Relaxed structures from a DFT study of a Si dangling bond (backed by two Si and one O) near the interface of Al2O3 on Si(001)

They can include metastable forms and reference structures, such as a clean host or a free molecule. Learned potentials proposed many of the starting structures, and made any amorphous part.

A reaction's end (Al54H5O93Si104, charge +1), relaxed in r2SCAN:
256
Lattice="10.8885 0 0 0 10.8885 0 0.0498 0.3116 31.9149" pbc="T T T"
O 1.462 4.249 0.019
O 4.039 7.091 0.103
Si 8.371 2.575 0.548
Si 0.244 5.294 0.518
Si 5.111 5.919 0.529
Si 6.008 10.426 0.487
Si 7.739 8.759 0.628
Si 10.696 0.431 0.679
Si 2.569 3.189 0.681
Si 3.047 8.253 0.707
Si 6.867 1.333 1.836
Si 1.387 6.96 1.798
Si 6.811 6.971 1.831
Si 1.436 1.548 1.944
Si 9.573 4.161 1.866
Si 9.494 9.689 1.877
Si 4.108 4.338 1.975
Si 4.317 9.676 1.993
Si 5.518 2.836 3.141
Si 8.212 5.587 3.15
Si 2.846 0.155 3.221
Si 0.038 8.31 3.163
Si 8.208 0.131 3.34
Si 0.014 2.852 3.311
Si 2.711 5.658 3.3
Si 5.548 8.265 3.364
Si 6.862 4.213 4.529
Si 1.422 9.672 4.536
Si 4.16 1.535 4.587
Si 1.387 4.245 4.632
Si 9.563 6.954 4.55
Si 9.571 1.496 4.67
Si 4.11 6.954 4.661
Si 6.885 9.639 4.698
Si 0.076 0.122 5.95
Si 5.497 5.555 5.933
Si 5.493 0.156 5.977
Si 2.775 2.873 5.954
Si 8.198 2.887 5.964
Si 0.025 5.61 5.959
Si 2.753 8.335 5.965
Si 8.252 8.28 6.001
Si 1.418 1.495 7.316
Si 6.856 1.516 7.339
Si 4.142 4.219 7.311
Si 9.563 4.241 7.324
Si 6.851 6.918 7.318
Si 1.404 6.963 7.324
Si 4.117 9.681 7.328
Si 9.615 9.664 7.328
Si 2.759 0.136 8.693
Si 8.243 0.142 8.674
Si 0.037 2.857 8.667
Si 5.483 2.872 8.687
Si 2.788 5.588 8.659
Si 8.209 5.584 8.694
Si 0.065 8.322 8.697
Si 5.491 8.303 8.666
Si 4.125 1.495 10.026
Si 1.415 4.224 10.002
Si 4.144 6.937 10.044
Si 9.567 6.979 10.027
Si 6.872 9.663 10.02
Si 9.578 1.502 10.07
Si 6.855 4.221 10.05
Si 1.403 9.674 10.081
Si 0.049 5.606 11.329
Si 5.526 0.16 11.36
Si 2.745 2.836 11.365
Si 8.181 2.85 11.423
Si 5.54 5.606 11.418
Si 2.777 8.29 11.402
Si 8.219 8.322 11.418
Si 0.035 0.137 11.46
Si 4.168 4.164 12.662
Si 9.569 4.275 12.674
Si 1.372 6.937 12.739
Si 4.194 9.663 12.686
Si 1.415 1.507 12.799
Si 6.832 1.476 12.823
Si 6.921 6.947 12.826
Si 9.523 9.683 12.837
Si 10.847 2.928 14.046
Si 2.767 5.464 13.951
Si 5.428 2.843 14.148
Si 10.891 8.282 14.143
Si 5.588 8.409 14.115
Si 2.866 10.986 14.065
Si 8.326 5.584 14.178
Si 8.148 0.145 14.267
Si 3.941 7.105 15.084
Si 6.912 4.148 15.432
Si 1.422 4.182 15.376
Si 1.396 9.719 15.367
Si 9.49 1.658 15.513
Si 4.09 1.473 15.573
Si 9.623 6.954 15.658
Si 6.775 9.702 15.743
H 4.591 6.356 16.32
Si 0.432 0.627 16.437
Si 2.15 2.285 16.593
Si 2.587 8.199 16.637
Si 5.97 5.719 16.812
Si 0.506 5.804 16.761
Si 7.97 2.715 17.048
Si 8.051 8.149 17.008
Si 5.581 0.448 17.117
O 1.556 7.022 17.163
O 6.932 6.93 17.263
O 6.959 1.396 17.517
O 3.627 8.655 17.767
H 0.115 0.304 17.854
H 5.203 5.189 17.946
O 0.422 5.035 18.198
O 2.198 2.358 18.251
O 8.588 8.777 18.38
O 8.28 3.385 18.458
O 5.17 0.396 18.744
Al 1.613 0.855 19.302
Al 1.035 3.635 19.269
O 1.524 10.026 19.254
Al 7.018 0.888 19.435
Al 3.756 8.248 19.45
O 8.781 0.623 19.611
O 2.475 4.674 19.618
O 5.46 7.6 19.598
O 0.334 2.049 19.681
Al 1.155 6.057 19.77
O 5.368 4.721 19.874
O 7.911 5.612 19.875
Al 8.664 9.638 19.936
O 2.259 7.477 19.991
Al 6.253 6.144 20.116
O 10.697 7.223 20.098
Al 7.668 3.773 20.172
O 6.587 2.317 20.312
O 6.916 10.144 20.274
Al 4.417 0.209 20.441
Al 0.875 8.794 20.358
O 2.871 1.048 20.541
Al 3.867 4.433 20.623
O 0.228 4.7 20.563
Al 9.836 1.591 20.651
Al 9.139 6.617 20.724
O 4.295 9.393 20.686
O 10.192 9.651 20.799
Al 6.038 8.715 20.974
O 8.098 8.107 21.087
O 9.084 3.124 21.177
O 4.123 3.028 21.651
O 6.111 6.638 21.827
O 5.26 0.726 21.911
O 3.403 5.513 22.035
O 10.632 0.932 22.057
Al 2.767 1.941 22.074
Al 5.852 2.506 22.078
O 6.937 4.065 22.061
O 1.394 9.225 22.113
Al 10.47 4.419 22.169
O 9.094 5.676 22.249
O 1.497 3.173 22.347
Al 10.647 10.035 22.527
O 6.234 9.148 22.736
Al 4.655 6.473 22.791
O 7.379 1.675 22.907
Al 8.211 8.448 22.898
Al 6.684 10.939 22.926
Al 8.332 3.126 22.994
Al 2.174 4.664 23.012
O 0.723 5.623 23.067
Al 7.231 5.576 23.13
O 10.006 8.309 23.176
O 3.991 7.977 23.274
O 8.369 10.223 23.25
O 2.159 0.938 23.36
Al 2.437 8.784 23.422
O 10.073 3.159 23.474
Al 0.4 1.777 23.569
O 5.307 2.727 23.974
O 5.492 5.563 24.01
Al 10.907 7.003 23.968
O 7.665 7.153 23.972
O 7.955 4.347 24.327
Al 4.99 9.192 24.287
O 10.745 10.833 24.255
O 2.999 4.101 24.433
O 5.758 10.835 24.512
O 1.471 7.86 24.587
Al 4.757 4.194 24.728
O 3.226 9.799 24.698
Al 9.131 10.494 24.851
Al 2.175 0.455 25.113
Al 5.091 1.426 25.108
O 1.041 2.052 25.339
O 10.252 6.164 25.37
Al 8.874 5.064 25.611
O 5.712 8.292 25.65
O 3.464 1.587 25.726
Al 7.402 7.683 25.665
O 8.553 9.056 25.705
Al 2.313 3.171 25.883
O 8.567 0.626 26.191
Al 1.993 8.429 26.226
O 1.451 10.216 26.438
O 4.486 4.34 26.5
O 1.85 4.929 26.529
O 7.717 6.095 26.453
O 5.888 2.028 26.576
O 9.879 4.225 26.823
O 3.47 7.438 26.766
Al 0.285 5.739 26.927
Al 3.383 5.703 27.078
Al 7.366 1.378 27.19
O 0.798 7.516 27.199
Al 5.183 8.109 27.422
Al 8.232 9.752 27.376
Al 4.725 2.863 27.689
O 7.256 8.285 27.68
Al 0.415 10.861 27.742
O 2.722 2.905 27.759
Al 9.682 2.978 28.005
O 9.944 9.721 27.963
O 7.97 2.652 28.19
Al 7.615 6.585 28.181
O 7.056 10.888 28.218
O 10.621 1.516 28.343
O 5.655 6.544 28.269
O 4.682 9.429 28.377
O 9.44 6.88 28.534
Al 10.641 8.129 28.499
O 0.526 5.219 28.692
O 4.428 1.352 28.775
Al 1.911 4.191 28.932
O 3.315 5.282 28.862
O 1.8 10.933 28.933
Al 2.7 1.537 28.959
O 5.601 3.776 28.964
Al 5.454 10.754 29.119
O 7.961 5.222 29.304
Al 5.005 5.4 29.423
Al 7.282 3.636 29.539
Al 9.815 5.404 29.624
O 9.914 3.512 29.694
O 1.648 2.676 29.924
O 0.568 8.57 29.902
Al 10.847 2.063 30.187
Al 1.407 9.934 30.377
O 5.707 10.918 30.836
O 0.391 0.415 31.032
O 5.538 5.55 31.038
O 7.535 3.155 31.159
O 10.294 6.019 31.169
H 8.209 8.692 31.159
H 3.444 2.881 31.522
O 2.636 9.621 31.497
O 9.787 1.977 31.886

A reaction's end (Al54H5O93Si104, charge +1), relaxed in r2SCAN:
256
Lattice="10.8885 0 0 0 10.8885 0 0.0498 0.3116 31.9149" pbc="T T T"
O 1.458 4.239 0.024
O 4.033 7.083 0.105
Si 8.365 2.57 0.544
Si 0.24 5.286 0.521
Si 5.106 5.912 0.526
Si 6.001 10.423 0.489
Si 7.732 8.754 0.633
Si 10.692 0.428 0.678
Si 2.564 3.18 0.691
Si 3.041 8.247 0.707
Si 6.863 1.329 1.839
Si 1.382 6.954 1.802
Si 6.803 6.964 1.836
Si 9.565 4.155 1.869
Si 9.489 9.685 1.879
Si 1.429 1.541 1.952
Si 4.105 4.333 1.979
Si 4.309 9.67 1.996
Si 5.513 2.83 3.149
Si 2.839 0.147 3.229
Si 8.204 5.58 3.157
Si 0.032 8.304 3.168
Si 8.204 0.126 3.344
Si 0.005 2.846 3.318
Si 2.707 5.652 3.307
Si 5.539 8.258 3.369
Si 6.855 4.207 4.541
Si 1.415 9.664 4.547
Si 4.153 1.529 4.596
Si 1.381 4.238 4.639
Si 9.557 6.947 4.558
Si 9.564 1.49 4.679
Si 4.105 6.948 4.673
Si 6.878 9.633 4.703
Si 0.069 0.115 5.962
Si 5.487 0.149 5.986
Si 2.767 2.865 5.964
Si 8.192 2.88 5.977
Si 5.49 5.548 5.95
Si 0.02 5.603 5.969
Si 2.746 8.327 5.978
Si 8.245 8.273 6.01
Si 1.412 1.488 7.33
Si 4.129 4.211 7.328
Si 9.559 4.235 7.337
Si 6.848 6.911 7.334
Si 1.397 6.955 7.338
Si 4.111 9.674 7.341
Si 9.606 9.656 7.341
Si 6.848 1.509 7.352
Si 2.754 0.128 8.709
Si 8.234 0.134 8.689
Si 0.033 2.851 8.683
Si 5.474 2.865 8.701
Si 2.774 5.58 8.681
Si 8.209 5.577 8.711
Si 0.056 8.312 8.712
Si 5.484 8.294 8.681
Si 4.12 1.487 10.046
Si 1.403 4.215 10.033
Si 6.865 9.653 10.037
Si 9.572 1.495 10.084
Si 6.846 4.216 10.063
Si 4.137 6.928 10.063
Si 9.569 6.966 10.053
Si 1.397 9.662 10.094
Si 5.518 0.147 11.38
Si 2.746 2.831 11.391
Si 8.166 2.841 11.435
Si 0.044 5.598 11.376
Si 5.534 5.597 11.439
Si 2.765 8.276 11.421
Si 8.213 8.308 11.435
Si 0.031 0.13 11.47
Si 4.169 4.161 12.697
Si 9.531 4.268 12.705
Si 4.173 9.657 12.7
Si 1.402 1.504 12.812
Si 6.826 1.466 12.839
Si 1.391 6.915 12.785
Si 9.521 9.672 12.844
Si 6.896 6.957 12.852
Si 2.813 5.475 14.017
Si 10.83 2.92 14.055
Si 10.887 8.271 14.15
Si 5.54 8.399 14.142
Si 2.854 10.981 14.078
Si 5.431 2.83 14.18
Si 8.28 5.581 14.23
Si 8.144 11.017 14.271
Si 4.1 6.951 15.302
Si 1.419 4.163 15.367
Si 1.431 9.66 15.373
Si 9.508 1.613 15.515
Si 6.896 4.091 15.543
Si 4.081 1.457 15.595
Si 9.614 6.954 15.67
Si 6.76 9.699 15.742
Si 0.446 0.567 16.448
Si 5.885 5.967 16.395
Si 2.126 2.264 16.598
Si 0.51 5.801 16.74
Si 2.645 8.154 16.666
H 3.961 4.22 17.008
Si 8.032 8.155 17.017
Si 5.584 0.441 17.142
Si 8.027 2.662 17.088
O 6.898 6.901 17.235
O 1.565 7.008 17.18
O 6.972 1.381 17.547
H 4.177 4.316 17.721
O 3.599 8.737 17.811
H 0.085 0.283 17.862
O 0.388 5.034 18.168
O 2.162 2.371 18.253
O 8.549 8.771 18.397
O 8.41 3.326 18.482
O 5.183 0.387 18.776
Al 1.611 0.885 19.307
Al 0.954 3.663 19.276
O 1.515 10.06 19.27
Al 7.011 0.882 19.464
Al 3.767 8.265 19.467
O 8.775 0.611 19.626
O 2.389 4.691 19.646
O 5.235 4.856 19.614
O 5.494 7.662 19.555
O 0.321 2.057 19.709
Al 1.129 6.094 19.732
O 7.914 5.588 19.854
Al 6.25 6.157 20.014
O 2.26 7.495 19.99
Al 8.663 9.62 19.957
O 10.692 7.274 20.063
Al 7.765 3.757 20.16
O 6.603 2.365 20.277
O 6.93 10.148 20.332
Al 0.878 8.82 20.358
Al 4.395 0.207 20.463
O 0.09 4.784 20.506
O 2.863 1.07 20.556
Al 3.852 4.486 20.555
Al 9.84 1.553 20.673
Al 9.178 6.564 20.71
O 4.291 9.39 20.728
O 10.195 9.673 20.813
Al 6.048 8.698 20.981
O 8.132 8.082 21.085
O 9.118 3.099 21.208
O 4.138 3.079 21.589
O 6.109 6.645 21.753
O 5.282 0.754 21.89
Al 2.724 2.043 22.036
Al 5.86 2.532 22.045
O 6.944 4.083 22.018
O 3.437 5.561 21.991
O 10.626 0.93 22.096
O 1.399 9.245 22.123
O 1.493 3.326 22.191
Al 10.541 4.395 22.169
O 9.104 5.651 22.257
Al 10.643 10.03 22.538
O 6.241 9.148 22.739
Al 4.689 6.495 22.762
O 7.397 1.689 22.883
Al 8.23 8.439 22.883
Al 6.703 10.949 22.89
Al 8.361 3.133 22.982
Al 2.206 4.735 22.969
O 0.746 5.674 23.042
Al 7.26 5.574 23.093
O 10.019 8.318 23.193
O 8.383 10.221 23.232
O 4.005 7.971 23.295
O 2.119 1.08 23.366
Al 2.459 8.794 23.413
O 10.109 3.157 23.504
Al 0.339 1.716 23.658
O 5.312 2.746 23.936
O 5.511 5.566 23.972
Al 0.039 7.02 23.975
O 7.662 7.151 23.951
O 7.962 4.342 24.308
Al 5.012 9.217 24.265
O 10.732 10.833 24.286
O 2.99 4.102 24.387
O 5.8 10.855 24.495
O 1.491 7.888 24.597
O 3.263 9.887 24.598
Al 4.753 4.208 24.69
Al 9.107 10.483 24.848
Al 2.222 0.481 25.102
Al 5.123 1.447 25.076
O 1.04 2.032 25.406
O 10.264 6.16 25.359
Al 8.879 5.063 25.593
Al 7.392 7.676 25.643
O 5.71 8.308 25.643
O 3.496 1.621 25.708
O 8.542 9.046 25.698
Al 2.322 3.185 25.871
O 8.562 0.619 26.186
Al 1.98 8.413 26.252
O 7.722 6.096 26.438
O 1.5 10.209 26.426
O 4.476 4.344 26.466
O 1.857 4.938 26.506
O 5.906 2.043 26.555
O 9.876 4.224 26.814
O 3.469 7.446 26.764
Al 0.285 5.726 26.921
Al 3.389 5.707 27.069
Al 7.366 1.376 27.187
O 0.787 7.504 27.205
Al 5.192 8.115 27.419
Al 8.231 9.749 27.37
Al 4.726 2.862 27.663
O 7.253 8.283 27.683
Al 0.432 10.867 27.715
O 2.731 2.913 27.753
O 9.956 9.722 27.933
Al 9.687 2.975 27.999
O 7.976 2.646 28.188
Al 7.616 6.58 28.17
O 7.056 10.886 28.214
O 10.625 1.512 28.337
O 5.652 6.537 28.251
O 4.682 9.426 28.381
O 9.436 6.878 28.535
Al 10.632 8.131 28.498
O 0.528 5.208 28.681
O 4.434 1.35 28.755
Al 2.707 1.539 28.95
O 5.599 3.775 28.944
Al 1.917 4.188 28.933
O 3.316 5.286 28.851
O 1.804 10.934 28.924
Al 5.455 10.753 29.118
O 7.96 5.216 29.292
Al 5.006 5.398 29.413
Al 7.279 3.631 29.531
Al 9.815 5.399 29.62
O 9.918 3.508 29.69
O 1.653 2.673 29.918
O 0.559 8.577 29.897
Al 10.851 2.059 30.182
Al 1.406 9.937 30.371
O 5.702 10.921 30.837
O 0.394 0.417 31.031
O 5.531 5.548 31.03
O 7.532 3.154 31.153
O 10.299 6.01 31.165
H 8.201 8.685 31.164
H 3.44 2.868 31.534
O 2.631 9.611 31.492
O 9.782 1.972 31.883

A reaction's end (Al54H5O93Si104, charge +1), relaxed in r2SCAN:
256
Lattice="10.8885 0 0 0 10.8885 0 0.0498 0.3116 31.9149" pbc="T T T"
O 1.454 4.247 0.026
O 4.03 7.091 0.106
Si 8.367 2.577 0.547
Si 0.238 5.296 0.52
Si 5.103 5.921 0.53
Si 6.001 10.429 0.487
Si 7.731 8.761 0.632
Si 10.691 0.434 0.68
Si 2.562 3.189 0.689
Si 3.04 8.255 0.711
Si 6.859 1.337 1.836
Si 1.378 6.963 1.802
Si 6.8 6.974 1.836
Si 1.427 1.55 1.95
Si 9.563 4.166 1.868
Si 9.486 9.693 1.879
Si 4.099 4.342 1.979
Si 4.308 9.681 1.995
Si 5.508 2.838 3.145
Si 2.836 0.156 3.226
Si 8.2 5.59 3.155
Si 0.027 8.312 3.167
Si 8.198 0.135 3.341
Si 10.891 2.856 3.314
Si 2.701 5.661 3.305
Si 5.537 8.27 3.367
Si 6.848 4.217 4.535
Si 1.41 9.675 4.542
Si 4.148 1.539 4.592
Si 1.375 4.249 4.635
Si 9.551 6.958 4.555
Si 9.558 1.501 4.673
Si 4.098 6.961 4.665
Si 6.874 9.644 4.701
Si 5.482 5.561 5.938
Si 0.063 0.127 5.954
Si 5.481 0.159 5.981
Si 2.762 2.877 5.958
Si 8.185 2.891 5.969
Si 0.013 5.613 5.965
Si 2.74 8.338 5.971
Si 8.238 8.284 6.006
Si 1.403 1.5 7.321
Si 6.842 1.522 7.344
Si 4.12 4.231 7.316
Si 9.551 4.245 7.33
Si 6.837 6.921 7.324
Si 1.389 6.968 7.331
Si 4.104 9.684 7.334
Si 9.6 9.67 7.333
Si 2.744 0.14 8.697
Si 8.227 0.148 8.681
Si 0.024 2.861 8.675
Si 5.468 2.888 8.683
Si 2.761 5.593 8.675
Si 8.199 5.59 8.701
Si 0.048 8.327 8.703
Si 5.474 8.302 8.672
Si 4.108 1.516 10.016
Si 1.382 4.232 10.027
Si 9.556 6.982 10.038
Si 6.857 9.663 10.022
Si 9.565 1.507 10.079
Si 6.839 4.229 10.054
Si 4.122 6.941 10.056
Si 1.387 9.676 10.086
Si 5.505 0.175 11.335
Si 2.728 2.843 11.371
Si 8.165 2.859 11.428
Si 0.017 5.615 11.371
Si 5.524 5.609 11.426
Si 2.75 8.291 11.414
Si 8.207 8.322 11.425
Si 0.021 0.139 11.467
Si 4.153 4.168 12.673
Si 9.507 4.292 12.722
Si 4.163 9.704 12.656
Si 1.39 1.522 12.804
Si 6.83 1.46 12.804
Si 1.368 6.927 12.776
Si 6.88 6.977 12.834
Si 9.52 9.674 12.845
Si 2.795 5.482 13.991
Si 5.408 2.8 14.128
Si 10.832 2.947 14.056
Si 5.538 8.464 14.072
Si 2.835 10.991 14.063
Si 8.246 5.618 14.243
Si 10.872 8.271 14.172
Si 8.146 0.143 14.261
Si 4.066 7.053 15.15
Si 6.909 4.036 15.442
Si 1.427 4.181 15.379
Si 1.407 9.693 15.384
Si 9.497 1.645 15.508
Si 4.081 1.453 15.58
Si 9.595 6.947 15.706
Si 6.761 9.705 15.714
Si 0.438 0.606 16.445
H 5.864 4.76 16.403
Si 2.146 2.278 16.596
Si 2.638 8.16 16.616
Si 0.512 5.799 16.769
Si 5.42 6.277 16.826
Si 7.99 8.145 17.017
Si 5.583 0.428 17.122
Si 7.986 2.671 17.074
O 6.831 6.944 17.25
O 1.571 7.013 17.152
O 6.97 1.364 17.535
O 3.658 8.627 17.773
H 0.099 0.304 17.862
H 4.691 5.711 17.968
O 0.434 5.032 18.207
O 2.207 2.351 18.254
O 8.526 8.771 18.392
O 8.306 3.361 18.467
O 5.177 0.371 18.75
Al 1.624 0.849 19.307
Al 1.052 3.628 19.272
O 1.548 10.018 19.254
Al 7.022 0.875 19.447
Al 3.758 8.253 19.466
O 8.786 0.612 19.614
O 2.494 4.67 19.61
O 5.474 7.613 19.6
O 0.343 2.043 19.681
O 5.399 4.721 19.796
Al 1.168 6.051 19.768
O 7.935 5.611 19.87
Al 8.663 9.631 19.947
O 2.267 7.471 19.997
Al 6.275 6.145 20.085
O 10.707 7.218 20.093
Al 7.67 3.772 20.165
O 6.592 2.311 20.312
O 6.92 10.148 20.314
Al 4.426 0.199 20.45
Al 0.884 8.789 20.356
O 2.885 1.044 20.541
Al 9.842 1.589 20.647
Al 3.907 4.431 20.586
O 0.252 4.693 20.569
Al 9.152 6.617 20.724
O 4.3 9.386 20.709
O 10.203 9.645 20.793
Al 6.048 8.703 20.992
O 8.11 8.105 21.095
O 9.089 3.121 21.172
O 4.145 3.033 21.628
O 6.119 6.634 21.806
O 5.26 0.726 21.922
O 3.43 5.507 22.009
O 10.64 0.929 22.052
Al 2.795 1.941 22.072
Al 5.863 2.503 22.076
O 6.943 4.066 22.05
O 1.404 9.222 22.11
Al 10.483 4.423 22.171
O 9.108 5.674 22.249
O 1.519 3.164 22.347
Al 10.659 10.033 22.523
O 6.243 9.141 22.75
Al 4.669 6.471 22.779
O 7.388 1.674 22.903
Al 8.227 8.445 22.904
Al 6.694 10.935 22.924
Al 8.346 3.123 22.983
Al 2.197 4.663 22.99
O 0.745 5.624 23.06
Al 7.243 5.573 23.122
O 10.02 8.306 23.175
O 8.382 10.222 23.246
O 4 7.97 23.274
O 2.176 0.934 23.353
Al 2.449 8.783 23.419
O 10.087 3.16 23.465
Al 0.42 1.781 23.556
O 5.313 2.728 23.967
O 5.507 5.562 23.999
Al 10.923 7 23.964
O 7.676 7.147 23.969
O 7.966 4.342 24.318
Al 5 9.189 24.288
O 10.76 10.83 24.251
O 3.012 4.111 24.423
O 5.77 10.834 24.513
O 1.482 7.861 24.585
Al 4.769 4.197 24.721
O 3.237 9.797 24.697
Al 9.145 10.494 24.847
Al 2.185 0.456 25.107
Al 5.101 1.427 25.102
O 1.054 2.055 25.327
O 10.263 6.159 25.362
Al 8.883 5.061 25.604
O 5.72 8.287 25.649
O 3.474 1.589 25.72
Al 7.411 7.679 25.662
O 8.561 9.054 25.698
Al 2.325 3.174 25.872
O 8.575 0.623 26.188
Al 2.003 8.431 26.224
O 7.726 6.091 26.449
O 1.462 10.218 26.437
O 4.494 4.342 26.493
O 1.859 4.928 26.524
O 5.898 2.03 26.57
O 9.886 4.223 26.817
O 3.478 7.438 26.764
Al 0.293 5.738 26.922
Al 3.391 5.703 27.072
Al 7.373 1.377 27.185
O 0.806 7.515 27.194
Al 5.192 8.108 27.42
Al 8.24 9.753 27.369
Al 4.732 2.863 27.683
O 7.266 8.284 27.674
Al 0.423 10.861 27.74
O 2.73 2.905 27.753
Al 9.689 2.978 28.002
O 9.951 9.721 27.955
O 7.977 2.651 28.186
Al 7.623 6.583 28.176
O 7.062 10.887 28.214
O 10.628 1.517 28.34
O 5.664 6.543 28.267
O 4.69 9.428 28.374
O 9.447 6.878 28.528
Al 10.647 8.129 28.494
O 0.532 5.218 28.687
O 4.435 1.352 28.769
Al 1.918 4.19 28.922
O 3.322 5.282 28.856
O 1.805 10.934 28.934
Al 2.707 1.538 28.955
O 5.607 3.776 28.959
Al 5.46 10.754 29.116
O 7.967 5.222 29.301
Al 5.01 5.401 29.421
Al 7.288 3.636 29.534
Al 9.821 5.404 29.62
O 9.919 3.512 29.691
O 1.654 2.678 29.919
O 0.569 8.573 29.898
Al 10.853 2.066 30.186
Al 1.405 9.937 30.377
O 5.706 10.92 30.835
O 0.39 0.419 31.033
O 5.533 5.553 31.038
O 7.534 3.156 31.156
O 10.294 6.02 31.167
H 8.201 8.693 31.163
H 3.44 2.88 31.533
O 2.63 9.623 31.501
O 9.783 1.981 31.886
